Relaxed surfaces of GaCl3 (P21/c)

Miller indices refer to the conventional cell with roughly a = 8.4 Å, b = 5.2 Å, c = 10.4 Å, beta = 107.8°. A slab's termination, or an adsorbate's site, needn't be the most stable one. Unless it was free, the lattice is the bulk crystal's, which may come from another functional.

A (100) slab (24 Cl and 8 Ga atoms), relaxed in r2SCAN+rVV10:
32
Lattice="5.2413 0 0 0 10.3487 0 0 0 27.1559" pbc="T T F"
Cl 1.304 1.324 7.009
Cl 3.924 3.845 7.013
Cl 1.316 6.498 7.009
Cl 3.938 9.02 7.013
Ga 2.618 5.171 8.011
Ga 0.003 10.346 8.011
Cl 4.09 1.17 9.635
Cl 1.456 3.997 9.629
Cl 3.772 6.344 9.635
Cl 1.165 9.171 9.629
Ga 2.611 5.169 11.253
Ga 0.01 10.343 11.253
Cl 1.329 1.322 12.234
Cl 3.927 3.836 12.23
Cl 1.292 6.496 12.234
Cl 3.935 9.011 12.23
Cl 3.912 1.222 14.922
Cl 1.307 3.882 14.926
Cl 3.95 6.397 14.922
Cl 1.314 9.056 14.926
Ga 5.232 2.55 15.903
Ga 2.63 7.724 15.903
Cl 1.152 1.374 17.521
Cl 4.077 3.721 17.527
Cl 1.469 6.548 17.521
Cl 3.785 8.896 17.527
Ga 5.239 2.547 19.145
Ga 2.623 7.721 19.145
Cl 3.937 1.22 20.146
Cl 1.303 3.873 20.143
Cl 3.925 6.394 20.146
Cl 1.318 9.047 20.143

A (20-1) slab (36 Cl and 12 Ga atoms), relaxed in r2SCAN+rVV10:
48
Lattice="5.2413 0 0 0 19.8222 0 0 0 30.2159" pbc="T T F"
Cl 3.975 9.339 7.016
Cl 1.297 11.799 8.097
Ga 0.005 10.172 8.477
Cl 3.921 14.076 9.123
Cl 1.194 8.46 9.475
Cl 1.307 16.49 10.186
Cl 4.09 10.571 10.439
Ga 2.61 14.875 10.572
Cl 3.931 18.77 11.176
Ga 0.012 8.832 11.426
Cl 1.448 13.148 11.576
Cl 3.974 7.185 11.744
Cl 1.301 1.378 12.205
Cl 3.762 15.291 12.533
Ga 5.239 19.59 12.615
Cl 1.324 9.636 12.876
Cl 3.915 3.686 13.168
Ga 2.601 13.559 13.537
Cl 1.16 17.878 13.649
Cl 3.92 11.946 13.886
Cl 1.304 6.116 14.223
Cl 4.084 0.21 14.567
Ga 2.621 4.512 14.617
Cl 1.281 14.378 14.969
Cl 3.902 8.448 15.247
Cl 1.464 2.795 15.649
Ga 0 18.314 15.599
Cl 3.925 16.71 15.993
Cl 1.299 10.88 16.33
Cl 3.78 4.948 16.567
Ga 5.222 9.267 16.679
Cl 1.295 19.14 17.048
Cl 3.944 13.191 17.34
Ga 2.619 3.236 17.601
Cl 1.141 7.536 17.683
Cl 3.922 1.626 18.011
Cl 1.353 15.642 18.472
Cl 4.068 9.678 18.64
Ga 2.632 13.994 18.79
Cl 1.31 4.056 19.04
Ga 5.231 7.952 19.644
Cl 1.47 12.256 19.777
Cl 3.927 6.336 20.03
Cl 3.815 14.366 20.74
Cl 1.3 8.75 21.093
Ga 2.625 12.654 21.739
Cl 3.917 11.027 22.119
Cl 1.354 13.488 23.2

A (10-2) slab (36 Cl and 12 Ga atoms), relaxed in r2SCAN+rVV10:
48
Lattice="5.2413 0 0 0 16.768 0 0 0 27.9514" pbc="T T F"
Cl 3.99 5.277 6.985
Cl 3.872 13.661 6.985
Cl 1.201 2.875 8.022
Cl 1.42 11.259 8.022
Cl 3.969 0.351 8.618
Ga 0.012 4.772 8.598
Cl 3.893 8.735 8.618
Ga 2.609 13.156 8.598
Cl 1.314 6.158 9.52
Cl 1.307 14.542 9.52
Ga 0.013 1.693 9.616
Ga 2.608 10.077 9.616
Cl 4.099 3.607 10.222
Cl 3.763 11.991 10.222
Cl 1.323 1.159 11.186
Cl 1.298 9.543 11.186
Cl 3.953 6.939 11.91
Cl 3.909 15.323 11.91
Cl 1.467 4.509 12.858
Cl 1.153 12.893 12.858
Cl 3.93 1.974 13.532
Ga 2.628 6.415 13.47
Cl 3.932 10.358 13.532
Ga 5.234 14.799 13.47
Cl 1.311 7.767 14.42
Cl 1.309 16.151 14.42
Ga 2.614 3.326 14.482
Ga 0.007 11.71 14.482
Cl 3.774 5.231 15.094
Cl 4.088 13.615 15.094
Cl 1.288 2.802 16.041
Cl 1.333 11.186 16.041
Cl 3.943 0.197 16.765
Cl 3.919 8.581 16.765
Cl 1.142 6.134 17.729
Cl 1.479 14.518 17.729
Ga 5.228 8.048 18.335
Ga 2.633 16.432 18.335
Cl 3.927 3.582 18.431
Cl 3.934 11.966 18.431
Cl 1.348 1.006 19.334
Cl 1.272 9.39 19.334
Ga 5.229 4.969 19.353
Ga 2.632 13.353 19.353
Cl 4.041 6.866 19.93
Cl 3.821 15.25 19.93
Cl 1.251 4.463 20.966
Cl 1.37 12.847 20.966

A (001) slab (24 Cl and 8 Ga atoms), relaxed in r2SCAN+rVV10:
32
Lattice="5.2413 0 0 0 8.3573 0 0 0 32.8822" pbc="T T F"
Cl 1.249 6.336 6.975
Cl 4.063 0.397 8.004
Cl 1.304 2.918 8.605
Ga 5.235 6.846 8.593
Cl 3.914 5.488 9.532
Ga 0.015 1.574 9.597
Cl 1.162 8.013 10.205
Cl 3.949 2.105 11.171
Cl 1.318 4.711 11.932
Cl 3.785 7.15 12.877
Cl 1.304 1.321 13.536
Ga 2.636 5.24 13.496
Cl 3.956 3.899 14.456
Ga 2.625 8.333 14.49
Cl 1.475 6.424 15.11
Cl 3.942 0.509 16.053
Cl 1.321 3.123 16.829
Cl 4.096 5.566 17.772
Ga 0.004 3.657 18.392
Cl 1.335 8.091 18.426
Cl 3.925 2.311 19.346
Ga 0.015 6.749 19.386
Cl 1.165 4.84 20.005
Cl 3.938 7.279 20.95
Cl 1.328 1.527 21.712
Cl 3.782 3.977 22.677
Ga 2.635 2.058 23.285
Cl 1.293 6.502 23.35
Cl 3.925 0.714 24.277
Ga 2.614 5.143 24.289
Cl 1.442 3.235 24.878
Cl 3.87 5.654 25.907

A (101) slab (36 Cl and 12 Ga atoms), relaxed in r2SCAN+rVV10:
48
Lattice="5.2413 0 0 0 15.1523 0 0 0 33.408" pbc="T T F"
Cl 1.278 14.982 7.053
Cl 3.952 12.682 8.437
Ga 0.009 14.339 8.61
Cl 4.074 1.015 9.394
Cl 1.316 10.532 9.739
Cl 1.172 14.178 10.601
Cl 3.921 8.275 11.122
Ga 2.618 9.929 11.288
Ga 0.021 0.878 11.373
Cl 1.314 2.542 11.487
Cl 3.775 11.775 12.06
Cl 1.292 6.134 12.417
Cl 3.951 0.261 12.911
Cl 1.457 9.775 13.28
Cl 3.905 3.877 13.814
Ga 5.235 5.513 13.963
Ga 2.614 11.623 14.054
Cl 1.296 13.267 14.201
Cl 4.086 7.364 14.741
Cl 1.315 1.716 15.146
Cl 3.932 10.998 15.582
Cl 1.159 5.352 15.952
Cl 3.952 14.6 16.532
Ga 2.629 1.089 16.676
Ga 0.009 7.202 16.732
Cl 1.332 8.844 16.876
Cl 3.78 2.939 17.456
Cl 1.312 12.445 17.826
Cl 3.936 6.576 18.262
Cl 1.466 0.927 18.666
Cl 3.916 10.177 19.207
Ga 2.615 2.778 19.445
Ga 5.235 11.821 19.354
Cl 1.285 4.414 19.594
Cl 4.078 13.668 20.128
Cl 1.33 8.03 20.497
Cl 3.912 2.157 20.991
Cl 1.154 11.668 21.348
Cl 3.934 5.749 21.921
Ga 2.641 7.413 22.035
Ga 5.239 13.514 22.12
Cl 1.3 0.016 22.286
Cl 3.792 9.265 22.807
Cl 3.937 12.912 23.669
Cl 1.453 7.277 24.014
Ga 2.63 9.105 24.798
Cl 1.331 10.762 24.971
Cl 3.898 8.461 26.355

A (011) slab (36 Cl and 12 Ga atoms), relaxed in r2SCAN+rVV10:
48
Lattice="8.3573 0 0 -3.1501 11.1643 0 0 0 27.4825" pbc="T T F"
Cl 4.656 6.957 7.017
Cl 0.39 2.071 7.584
Cl 1.294 8.362 7.771
Cl 5.496 3.495 8.135
Cl -1.953 9.614 8.702
Ga 6.837 2.055 8.897
Cl 2.118 4.91 8.938
Ga 5.22 7.637 8.928
Cl 6.306 0.04 9.247
Ga 1.571 2.925 9.387
Ga -0.041 8.51 9.393
Cl -1.222 6.536 9.618
Cl 2.91 1.429 10.047
Cl 3.892 7.836 10.562
Cl -0.345 2.914 10.686
Cl 0.495 9.246 11.302
Cl 4.706 4.365 11.617
Cl -2.783 10.703 12.205
Cl 1.321 5.793 12.363
Cl 5.474 1.018 12.758
Cl -1.938 7.109 13.244
Cl 2.087 2.43 13.523
Ga 5.236 5.14 13.511
Ga 3.661 10.726 13.503
Ga 1.546 0.439 13.979
Ga -0.029 6.024 13.972
Cl 3.121 8.735 13.959
Cl 7.145 4.055 14.238
Cl -0.267 10.146 14.725
Cl 3.886 5.371 15.12
Cl 7.99 0.462 15.277
Cl 0.501 6.799 15.865
Cl 4.713 1.919 16.18
Cl 5.552 8.25 16.797
Cl 1.315 3.329 16.92
Cl 2.297 9.735 17.436
Cl 6.429 4.628 17.864
Ga 5.248 2.654 18.09
Ga 3.636 8.24 18.096
Cl -1.099 11.124 18.235
Cl 3.089 6.254 18.544
Ga -0.013 3.527 18.554
Ga -1.63 9.109 18.585
Cl 7.161 1.55 18.781
Cl -0.288 7.669 19.347
Cl 3.913 2.803 19.711
Cl 4.817 9.093 19.898
Cl 0.551 4.207 20.465

A (10-1) slab (24 Cl and 8 Ga atoms), relaxed in r2SCAN+rVV10:
32
Lattice="5.2413 0 0 0 11.1484 0 0 0 30.6111" pbc="T T F"
Cl 3.968 8.128 7.027
Ga 5.24 8.375 8.691
Cl 1.288 10.033 8.922
Cl 1.19 6.42 9
Cl 3.915 0.636 10.692
Cl 3.968 4.406 10.65
Cl 4.087 8.036 10.663
Ga 0.007 6.055 10.953
Ga 2.614 0.853 12.341
Cl 1.3 2.491 12.573
Cl 1.319 6.276 12.595
Cl 1.455 10.024 12.644
Cl 3.768 0.524 14.315
Cl 3.903 4.276 14.361
Cl 3.922 8.06 14.366
Ga 2.606 9.693 14.621
Ga 5.227 4.516 15.99
Cl 1.302 6.148 16.245
Cl 1.147 2.536 16.296
Cl 1.283 9.932 16.25
Cl 3.921 0.569 18.038
Cl 4.075 4.184 17.967
Cl 3.94 7.933 18.016
Ga 5.235 2.207 18.27
Ga 2.627 8.154 19.659
Cl 1.294 2.424 19.919
Cl 1.466 6.173 19.948
Cl 1.347 9.802 19.961
Cl 3.811 7.789 21.611
Cl 3.909 4.176 21.689
Ga 2.619 5.834 21.92
Cl 1.347 6.08 23.584

A (010) slab (24 Cl and 8 Ga atoms), relaxed in r2SCAN+rVV10:
32
Lattice="8.3573 0 0 -3.1501 9.8576 0 0 0 24.4771" pbc="T T F"
Cl 5.484 0.366 6.953
Cl 2.11 2.03 6.996
Cl -2.755 8.731 7.163
Ga 1.562 0.502 8.334
Ga 3.684 9.345 8.31
Cl 7.994 1.109 9.466
Cl 4.67 2.964 9.572
Cl 1.273 4.541 9.586
Cl 3.155 7.743 9.586
Cl -0.25 9.364 9.635
Cl 6.397 6.099 9.843
Ga 5.218 4.453 10.962
Ga -0.044 5.446 10.963
Cl 7.133 3.803 12.086
Cl 5.455 0.451 12.165
Cl 2.079 2.057 12.174
Cl 3.88 5.38 12.312
Cl 0.503 6.986 12.303
Cl 5.558 8.732 12.391
Ga 1.531 0.517 13.514
Ga 3.643 9.382 13.515
Cl 7.972 1.17 14.635
Cl 1.325 4.436 14.842
Cl 4.73 2.814 14.891
Cl 3.095 7.892 14.905
Cl -0.302 9.47 14.892
Cl 6.419 6.038 15.011
Ga -0.013 5.431 16.143
Ga 5.259 4.416 16.167
Cl -1.18 3.803 17.314
Cl 3.909 5.295 17.524
Cl 0.535 6.959 17.481

A (12-4) slab (72 Cl and 24 Ga atoms), relaxed in r2SCAN+rVV10:
96
Lattice="14.7302 0 0 -7.4258 15.9215 0 0 0 26.9463" pbc="T T F"
Cl 7.508 2.675 7.124
Cl -0.037 13.338 7.096
Cl 3.682 8.003 7.263
Cl 5.603 5.413 8.822
Cl 5.612 10.595 8.813
Cl 9.101 0.003 8.936
Cl -1.866 5.396 8.885
Cl 1.884 5.363 8.891
Ga 3.731 6.385 8.917
Ga 3.737 9.629 8.912
Cl -1.875 10.628 8.908
Cl 1.897 10.66 8.88
Cl 5.805 0.048 8.97
Ga 7.475 1.643 8.96
Ga 0.008 14.32 8.957
Cl 1.97 0.084 9.093
Cl 3.722 8.009 10.558
Cl 7.398 13.363 10.633
Cl 11.174 2.626 10.656
Cl 0.099 2.684 10.703
Cl 3.842 2.653 10.748
Ga -1.774 6.379 10.745
Cl -0.134 8.011 10.691
Cl 3.758 13.344 10.698
Cl -3.612 13.383 10.701
Ga -5.481 14.369 10.735
Ga 1.959 1.695 10.762
Cl 7.465 2.634 10.827
Cl -3.426 7.999 10.815
Ga -1.783 9.628 10.759
Cl 0.014 13.346 10.832
Cl 7.443 8.012 10.868
Cl 1.922 0.052 12.39
Cl 9.327 5.397 12.445
Cl 12.83 0.045 12.529
Ga 11.178 1.66 12.533
Ga 7.462 6.387 12.516
Ga 7.463 9.636 12.518
Cl 1.955 10.626 12.515
Cl 5.597 10.622 12.544
Cl 9.328 10.628 12.458
Cl 9.538 0.029 12.599
Cl -1.725 5.392 12.615
Cl 1.989 5.381 12.558
Cl 5.596 5.398 12.55
Cl -1.753 10.607 12.635
Ga 3.766 14.334 12.561
Cl 5.676 0.043 12.786
Cl 7.49 8.01 14.16
Cl 0.161 2.662 14.331
Cl 3.628 8.024 14.347
Cl 7.493 13.368 14.311
Ga 5.704 1.667 14.43
Cl 7.57 2.656 14.396
Cl 11.177 2.672 14.389
Ga 1.988 6.393 14.414
Cl 0.336 8.009 14.417
Ga 1.974 9.641 14.385
Cl 3.785 13.349 14.431
Cl 0.144 13.352 14.402
Ga -1.723 14.338 14.428
Cl 3.839 2.656 14.502
Cl -3.588 13.347 14.488
Cl -3.486 8.001 14.556
Cl 5.723 0.042 16.078
Cl 1.862 0.054 16.132
Cl 5.701 5.42 16.119
Cl 5.727 10.629 16.114
Ga 0.21 1.675 16.201
Cl -1.663 5.37 16.243
Cl 9.324 5.4 16.198
Ga 11.207 6.359 16.185
Ga -3.509 9.606 16.211
Cl 1.982 10.631 16.248
Cl 9.352 10.591 16.245
Ga 7.524 14.347 16.187
Cl 13.3 0.043 16.255
Cl 1.992 5.428 16.29
Cl -1.658 10.611 16.313
Cl 9.444 0.045 16.388
Cl -3.534 7.969 17.853
Ga 9.435 1.669 18.029
Ga 5.691 6.41 17.987
Cl 7.361 8.005 17.977
Cl 4.065 8.051 18.01
Ga 5.732 9.655 17.99
Cl 7.615 13.346 18.038
Ga 2.003 14.345 18.035
Cl 7.563 2.64 18.124
Cl 0.302 2.657 18.061
Cl 11.282 2.69 18.055
Cl 3.843 13.314 18.066
Cl 0.129 13.38 18.133
Cl 9.484 0.05 19.683
Cl 5.658 5.378 19.822
Cl 5.777 10.637 19.85

A (11-1) slab (36 Cl and 12 Ga atoms), relaxed in r2SCAN+rVV10:
48
Lattice="9.8648 0 0 4.4114 10.2385 0 0 0 27.9043" pbc="T T F"
Cl 5.291 0.751 7.057
Cl 3.295 3.755 8.071
Cl 4.703 7.056 8.254
Ga 3.063 5.615 9.036
Ga 5.78 0.466 9.085
Cl 9.598 3.116 9.139
Cl 11.099 6.671 9.096
Cl 12.419 10.125 9.281
Cl 6.176 2.487 10.13
Cl 7.528 6.002 10.206
Cl 9.041 9.45 10.342
Ga 8.401 1.895 10.368
Ga 5.683 7.013 10.354
Cl 4.049 5.566 11.122
Cl 5.429 8.922 11.222
Cl 2.55 2.139 11.274
Cl 8.81 1.478 12.4
Cl 10.37 4.95 12.353
Cl 11.73 8.291 12.529
Ga 2.991 1.695 13.291
Ga 10.119 6.821 13.301
Cl 6.747 4.397 13.398
Cl 5.22 1.116 13.495
Cl 8.273 7.838 13.463
Cl 3.37 3.683 14.41
Cl 4.729 7.2 14.441
Cl 1.844 0.402 14.507
Ga 5.6 3.105 14.613
Ga 12.749 8.217 14.604
Cl 11.137 6.747 15.375
Cl 9.645 3.322 15.504
Cl 12.498 10.088 15.551
Cl 6.041 2.661 16.631
Cl 7.573 6.115 16.682
Cl 8.953 9.472 16.782
Ga 10.055 2.904 17.536
Cl 3.961 5.588 17.562
Ga 7.319 8.025 17.551
Cl 5.474 9.036 17.699
Cl 2.415 2.313 17.775
Cl 10.449 4.912 18.623
Cl 8.858 1.684 18.765
Ga 2.811 4.333 18.819
Cl 11.768 8.367 18.808
Ga 9.939 9.423 18.868
Cl 8.299 7.982 19.65
Cl 5.296 1.045 19.833
Cl 3.3 4.048 20.848

A (111) slab (36 Cl and 12 Ga atoms), relaxed in r2SCAN+rVV10:
48
Lattice="9.8648 0 0 0.116 11.5997 0 0 0 27.4693" pbc="T T F"
Cl 1.65 7.7 7.02
Cl 1.032 4.112 7.945
Cl 3.744 1.865 8.718
Cl 0.398 0.573 8.838
Ga 1.506 2.364 9.025
Ga 1.507 8.195 9.061
Cl 3.14 9.739 9.603
Cl 9.545 8.779 9.953
Cl 6.014 7.624 10.098
Cl 2.547 6.593 10.363
Cl 8.862 5.217 10.764
Ga 4.158 8.149 10.944
Ga 4.114 2.348 10.957
Cl 5.283 4.1 11.061
Cl 1.879 2.87 11.245
Cl 8.148 1.771 11.677
Cl 4.565 0.538 11.948
Cl 1.035 11.038 12.49
Cl 7.5 9.858 12.676
Ga 8.559 0.01 12.772
Ga 8.611 5.816 12.775
Cl 3.888 8.721 12.963
Cl 0.37 7.365 13.332
Cl 6.774 6.42 13.627
Cl 3.207 5.18 13.842
Cl 9.61 4.235 14.137
Cl 6.093 2.879 14.506
Ga 1.37 5.784 14.695
Ga 1.421 11.589 14.697
Cl 2.481 1.741 14.794
Cl 8.945 0.561 14.979
Cl 5.415 11.062 15.521
Cl 1.833 9.828 15.792
Cl 8.102 8.729 16.225
Cl 4.698 7.5 16.409
Ga 5.823 3.451 16.526
Ga 5.867 9.251 16.512
Cl 1.119 6.382 16.705
Cl 7.434 5.006 17.106
Cl 3.967 3.975 17.372
Cl 0.436 2.821 17.516
Cl 6.841 1.86 17.866
Ga 8.473 3.405 18.408
Ga 8.475 9.235 18.444
Cl 9.582 11.026 18.632
Cl 6.237 9.735 18.751
Cl 8.949 7.488 19.524
Cl 8.331 3.9 20.449

A (320) slab (72 Cl and 24 Ga atoms), relaxed in r2SCAN+rVV10:
96
Lattice="10.3487 0 0 -5.2608 22.3769 0 0 0 28.8592" pbc="T T F"
Cl 1.249 1.024 7.002
Cl 6.462 12.183 6.983
Ga -0.01 1.16 8.682
Ga -2.619 12.315 8.657
Cl 8.953 2.738 8.942
Cl 3.939 2.777 8.864
Cl -1.491 10.312 8.934
Cl -1.227 13.887 8.91
Cl 3.789 13.958 8.854
Cl 3.94 21.54 8.964
Ga 5.194 2.989 10.545
Ga 2.53 14.17 10.531
Cl 1.188 0.8 10.62
Cl 6.538 11.962 10.601
Cl 1.342 4.593 10.725
Cl 6.418 8.338 10.686
Cl 6.394 15.761 10.709
Cl -3.955 19.557 10.681
Cl 6.499 4.63 10.806
Cl 1.212 15.804 10.778
Cl 6.37 1.024 10.862
Ga 7.702 9.99 10.918
Cl 1.364 12.203 10.858
Ga 5.111 21.205 10.938
Ga -2.637 15.994 12.345
Ga 0.02 4.811 12.359
Cl 3.992 2.625 12.486
Cl -1.269 10.223 12.507
Cl 3.837 10.214 12.544
Cl 3.731 13.826 12.477
Cl -1.357 21.385 12.526
Cl 3.752 21.436 12.543
Cl -1.292 6.455 12.554
Cl 3.837 6.457 12.601
Cl -1.322 17.633 12.556
Cl 3.858 17.641 12.569
Cl 9.184 2.856 12.698
Cl -1.457 14.034 12.675
Ga 5.179 0.665 12.812
Ga 2.551 11.864 12.814
Ga 5.172 6.699 14.219
Ga 2.535 17.87 14.199
Cl 1.185 4.49 14.326
Cl 6.542 15.663 14.31
Cl 1.341 0.901 14.435
Cl 6.499 0.909 14.443
Cl 1.32 8.288 14.42
Cl 1.224 12.108 14.439
Cl 6.397 12.067 14.394
Cl -3.955 19.487 14.417
Cl 1.203 19.495 14.424
Cl 6.351 4.733 14.549
Cl 6.495 8.329 14.465
Cl 1.359 15.905 14.533
Ga -2.628 13.697 14.64
Ga 0.009 2.526 14.66
Ga -0.007 8.532 16.045
Ga -2.635 19.73 16.048
Cl 4.001 6.362 16.184
Cl 3.708 17.54 16.162
Cl 3.866 2.762 16.303
Cl 9.035 2.755 16.291
Cl -1.293 10.182 16.315
Cl -1.293 13.939 16.258
Cl 3.836 13.941 16.305
Cl 3.879 21.336 16.316
Cl -1.36 21.387 16.334
Cl -1.187 6.57 16.383
Cl 3.813 10.173 16.353
Cl -1.448 17.771 16.373
Ga 5.181 4.402 16.515
Ga 2.524 15.585 16.5
Ga 5.191 10.406 17.941
Ga 2.521 21.567 17.921
Cl 1.18 8.193 18.001
Cl -3.826 19.371 17.997
Cl 1.332 4.592 18.081
Cl 1.202 15.803 18.134
Cl 6.394 15.766 18.053
Cl 6.499 0.839 18.178
Cl 6.499 4.634 18.15
Cl 6.475 12.057 18.173
Cl 1.356 19.595 18.239
Ga 0.014 6.226 18.328
Cl 6.355 8.434 18.258
Ga -2.65 17.407 18.314
Cl 3.771 6.509 19.949
Cl 4.035 10.084 19.925
Cl 3.939 17.658 19.917
Cl 3.692 21.233 19.895
Cl -1.246 6.438 20.005
Cl -1.395 17.619 19.995
Ga 5.163 8.08 20.203
Ga 2.554 19.236 20.178
Cl 6.431 8.213 21.877
Cl 1.295 19.372 21.858

A (110) slab (36 Cl and 12 Ga atoms), relaxed in r2SCAN+rVV10 with the first 26 atoms held:
48
Lattice="9.8648 0 0 -2.6687 9.9986 0 0 0 29.9937" pbc="T T F"
Cl 5.326 0.171 11.348
Cl 0.449 4.093 12.049
Cl -0.915 9.084 12.094
Ga 8.462 4.981 12.617
Cl 6.827 3.317 12.698
Cl 5.341 8.276 12.937
Ga 3.093 8.904 13.005
Cl 3.286 2.209 13.551
Cl 1.938 7.205 13.572
Cl -0.311 1.307 14.248
Cl -1.659 6.303 14.268
Ga 5.73 9.607 14.814
Cl 6.151 0.237 14.883
Cl 4.665 5.196 15.121
Ga 3.029 3.531 15.202
Cl -0.127 9.426 15.725
Cl 1.178 4.419 15.771
Cl 7.529 3.35 16.426
Cl 6.166 8.341 16.472
Ga 5.677 4.237 16.995
Cl 4.042 2.573 17.076
Cl 2.556 7.532 17.314
Ga 0.308 8.161 17.383
Cl 0.501 1.466 17.929
Cl -0.847 6.462 17.95
Cl 5.421 5.56 18.646
Cl 8.072 0.79 7.007
Cl -1.728 9.042 8.603
Ga 5.899 9.627 8.691
Cl 6.053 3.046 9.163
Cl 4.797 7.906 9.239
Cl 2.498 2.01 9.888
Ga 1.316 0.369 10.471
Cl 8.949 0.974 10.523
Cl 7.456 5.924 10.776
Ga 5.821 4.276 10.86
Cl 3.984 5.158 11.417
Cl 6.767 0.543 18.599
Ga 2.94 8.863 19.152
Cl 0.704 9.476 19.23
Cl 1.862 4.439 19.494
Ga 0.234 2.797 19.551
Cl 8.249 3.617 20.132
Cl 4.689 2.531 20.769
Cl 3.38 7.685 20.845
Ga 2.873 3.465 21.323
Cl 1.228 1.839 21.418
Cl 2.722 4.72 23.006

A (112) slab (48 Cl and 16 Ga atoms), relaxed in r2SCAN+rVV10 with the first 32 atoms held:
64
Lattice="9.8648 0 0 2.9007 14.4417 0 0 0 29.1154" pbc="T T F"
Ga 8.599 5.861 12.116
Ga 4.219 14.173 12.459
Cl 8.935 0.189 12.895
Cl 2.473 1.426 13.038
Cl 6.07 2.566 13.032
Cl 9.611 3.963 13.025
Cl 3.234 4.974 12.979
Cl 7.507 9.771 13.046
Cl 4.655 12.161 13.01
Cl 6.747 6.222 13.106
Cl 10.234 7.234 13.06
Cl 3.911 8.631 13.053
Cl 8.227 13.477 13.074
Cl 10.91 11.007 13.19
Ga 8.662 11.465 13.625
Ga 1.382 5.336 13.969
Ga 5.814 2.616 15.146
Ga 11.299 10.928 15.49
Cl 9.051 11.386 15.926
Cl 0.449 1.729 16.01
Cl 1.87 8.916 16.041
Cl 6.827 0.718 16.056
Cl 3.963 2.977 16.137
Cl 7.45 3.989 16.091
Cl 1.126 5.386 16.084
Cl 4.723 6.526 16.077
Cl 5.442 10.232 16.105
Cl 2.589 12.622 16.069
Cl 6.186 13.762 16.062
Cl 8.126 7.762 16.22
Ga 5.878 8.22 16.656
Ga 8.462 2.091 17
Cl 0.428 1.739 7.024
Cl 10.824 5.41 7.01
Cl 11.567 9.166 7.037
Cl 3.731 3.114 7.194
Ga 1.487 3.464 7.628
Ga 11.394 9.125 9.135
Ga 4.107 2.986 9.476
Cl 1.878 3.432 9.902
Cl 4.549 0.978 9.958
Cl 5.288 4.644 10.029
Cl 8.857 5.812 10.023
Cl 2.562 7.243 9.992
Cl 6.021 8.313 9.991
Cl 10.349 13.049 9.966
Cl 8.145 2.267 10.06
Cl 9.557 9.463 10.127
Cl 3.148 10.483 10.075
Cl 3.839 14.263 10.193
Ga 8.565 0.275 10.624
Ga 4.169 8.599 10.953
Ga 5.939 13.788 18.161
Ga 8.509 7.7 18.483
Cl 6.263 8.124 18.925
Cl 6.955 11.901 19.036
Cl 10.424 12.918 18.971
Cl 4.665 0.697 19.102
Cl 8.233 2.151 19.094
Cl 8.963 5.739 19.108
Cl 9.618 9.383 19.12
Cl 4.102 14.107 19.138
Ga 8.586 13.252 19.961
Cl 8.419 13.237 22.06

A (112) slab (48 Cl and 16 Ga atoms), relaxed in r2SCAN+rVV10:
64
Lattice="9.8648 0 0 2.9007 14.4417 0 0 0 26.1905" pbc="T T F"
Cl 2.713 5.495 6.985
Cl 4.688 12.522 7.022
Cl 8.707 2.883 7.124
Cl 3.95 8.971 7.115
Cl 5.114 2.868 7.22
Cl 6.301 6.276 7.153
Ga 4.098 6.933 7.627
Ga 6.943 2.402 8.2
Ga 4.457 12.418 9.111
Ga 6.719 6.241 9.382
Cl 6.845 0.807 9.607
Cl 4.547 6.706 9.903
Cl 7.142 4.21 10.036
Cl 8.032 7.773 9.969
Cl 5.453 10.52 9.988
Cl 8.909 11.505 10.018
Cl 11.611 8.987 10.08
Cl 2.588 12.676 10.064
Cl 6.071 13.755 10.092
Cl 0.42 1.737 10.166
Cl 10.803 5.416 10.202
Cl 3.71 3.083 10.377
Ga 1.473 3.458 10.784
Ga 7.062 11.862 10.964
Ga 11.389 9.085 12.179
Ga 4.07 2.959 12.657
Cl 5.993 8.222 13.028
Cl 10.321 13.059 12.957
Cl 4.542 0.954 13.125
Cl 8.108 2.291 13.065
Cl 1.84 3.42 13.06
Cl 8.79 5.82 13.129
Cl 2.526 7.227 13.126
Cl 3.159 10.46 13.064
Cl 6.76 11.867 13.062
Cl 3.846 14.267 13.13
Cl 5.229 4.628 13.233
Cl 9.558 9.464 13.162
Ga 8.58 0.286 13.534
Ga 4.161 8.602 14.012
Ga 8.489 5.824 15.226
Ga 4.213 14.229 15.407
Cl 8.939 0.162 15.814
Cl 2.364 1.508 16.025
Cl 4.747 12.27 15.989
Cl 9.479 3.932 16.099
Cl 3.097 5.01 16.127
Cl 3.94 8.7 16.111
Cl 6.642 6.182 16.172
Cl 10.097 7.167 16.203
Cl 7.519 9.913 16.221
Cl 8.408 13.477 16.154
Cl 11.004 10.981 16.288
Cl 5.805 2.438 16.584
Ga 8.831 11.446 16.808
Ga 1.228 5.269 17.079
Ga 5.706 0.843 17.99
Ga 11.452 10.754 18.563
Cl 7.536 0.377 18.971
Cl 9.25 11.41 19.038
Cl 3.943 0.362 19.066
Cl 11.601 8.716 19.076
Cl 10.862 5.165 19.168
Cl 2.973 12.192 19.205

A (100) slab (36 Cl and 12 Ga atoms), relaxed in r2SCAN+rVV10 with the first 16 atoms held:
48
Lattice="5.2413 0 0 0 10.3487 0 0 0 35.1166" pbc="T T F"
Cl 3.904 1.208 14.931
Cl 1.323 3.887 14.935
Cl 3.958 6.383 14.931
Cl 1.298 9.061 14.935
Ga 5.236 2.544 15.921
Ga 2.626 7.718 15.921
Cl 1.168 1.358 17.554
Cl 4.073 3.73 17.562
Cl 1.453 6.532 17.554
Cl 3.788 8.905 17.562
Ga 0.005 2.544 19.196
Ga 2.616 7.719 19.196
Cl 3.918 1.201 20.182
Cl 1.338 3.88 20.186
Cl 3.943 6.375 20.182
Cl 1.283 9.054 20.186
Cl 1.304 1.324 7.009
Cl 3.924 3.845 7.013
Cl 1.316 6.498 7.009
Cl 3.938 9.02 7.013
Ga 2.618 5.171 8.011
Ga 0.003 10.346 8.011
Cl 4.09 1.17 9.635
Cl 1.456 3.997 9.629
Cl 3.772 6.344 9.635
Cl 1.165 9.171 9.629
Ga 2.611 5.169 11.253
Ga 0.01 10.343 11.253
Cl 1.329 1.322 12.234
Cl 3.927 3.836 12.23
Cl 1.292 6.496 12.234
Cl 3.935 9.011 12.23
Cl 1.314 1.252 22.887
Cl 3.912 3.766 22.883
Cl 1.307 6.426 22.887
Cl 3.95 8.94 22.883
Ga 5.232 5.093 23.864
Ga 2.63 10.268 23.864
Cl 3.785 1.091 25.488
Cl 1.152 3.918 25.482
Cl 4.077 6.265 25.488
Cl 1.469 9.092 25.482
Ga 5.239 5.091 27.106
Ga 2.623 10.265 27.106
Cl 1.318 1.243 28.103
Cl 3.937 3.764 28.107
Cl 1.303 6.417 28.103
Cl 3.925 8.938 28.107
